Relaxed surfaces of Te3Ge2Sr7 (C2/m)

Miller indices refer to the conventional cell with roughly a = 14.9 Å, b = 4.7 Å, c = 13.6 Å, beta = 105.0°. A slab's termination, or an adsorbate's site, needn't be the most stable one. Unless it was free, the lattice is the bulk crystal's, which may come from another functional.

A (10-1) slab (4 Ge, 14 Sr and 6 Te atoms), relaxed in r2SCAN+rVV10:
24
Lattice="4.5851 0 0 0 17.2352 0 0 0 26.3683" pbc="T T F"
Sr 0 11.112 7.66
Te 0 14.342 8.016
Sr 0 7.393 9.051
Ge 2.293 9.804 9.29
Sr 0 17.179 9.509
Te 2.293 5.203 10.086
Sr 2.293 13.474 10.134
Sr 0 3.158 11.54
Ge 2.293 0.72 11.578
Sr 0 10.138 11.565
Te 0 13.238 12.531
Sr 0 16.428 13.137
Sr 2.293 6.087 13.231
Te 2.293 9.277 13.837
Sr 2.293 2.121 14.829
Ge 0 4.559 14.79
Sr 2.293 12.376 14.804
Sr 0 9.04 16.235
Te 0 0.076 16.283
Sr 2.293 5.336 16.86
Ge 0 12.71 17.078
Sr 2.293 15.122 17.317
Te 2.293 8.172 18.352
Sr 2.293 11.403 18.708

A (20-1) slab (8 Ge, 28 Sr and 12 Te atoms), relaxed in r2SCAN+rVV10:
48
Lattice="9.1702 0 0 2.2925 13.2753 0 0 0 30.3827" pbc="T T F"
Te 2.316 13.023 7.732
Sr 4.66 8.355 9.007
Sr 9.188 8.437 8.962
Te 4.594 5.217 9.257
Te 9.149 5.324 9.266
Sr 9.228 2.126 9.917
Sr 4.371 11.947 9.905
Sr 9.396 12.034 9.906
Sr 4.483 2.125 10.119
Ge 6.908 9.977 10.591
Ge 2.321 9.517 10.867
Sr 2.298 5.804 11.446
Sr 6.883 5.087 11.533
Ge 6.867 1.43 12.023
Ge 2.261 1.189 12.082
Sr 9.07 8.937 12.697
Sr 4.727 8.966 12.73
Sr 6.907 12.421 12.943
Sr 2.298 12.342 13.164
Te 4.609 5.944 13.887
Te 9.167 5.917 13.865
Sr 4.525 2.674 14.044
Sr 9.21 2.659 13.997
Te 4.657 11.032 15.212
Te 9.099 11.025 15.171
Sr 6.938 6.107 16.339
Sr 2.253 6.122 16.386
Te 6.854 2.838 16.495
Te 2.295 2.865 16.517
Sr 2.287 9.715 17.219
Sr 6.849 9.636 17.439
Sr 4.685 13.12 17.686
Sr 9.029 13.091 17.653
Ge 9.201 7.593 18.301
Ge 4.596 7.352 18.36
Sr 9.165 2.978 18.936
Sr 4.58 3.695 18.85
Ge 2.265 12.54 19.516
Ge 6.848 12.08 19.792
Sr 6.98 6.657 20.264
Sr 2.234 6.656 20.466
Sr 4.359 10.023 20.477
Sr 9.384 10.11 20.477
Te 2.313 3.458 21.117
Te 6.869 3.565 21.126
Sr 2.275 0.345 21.42
Sr 6.803 0.427 21.376
Te 2.269 9.034 22.651
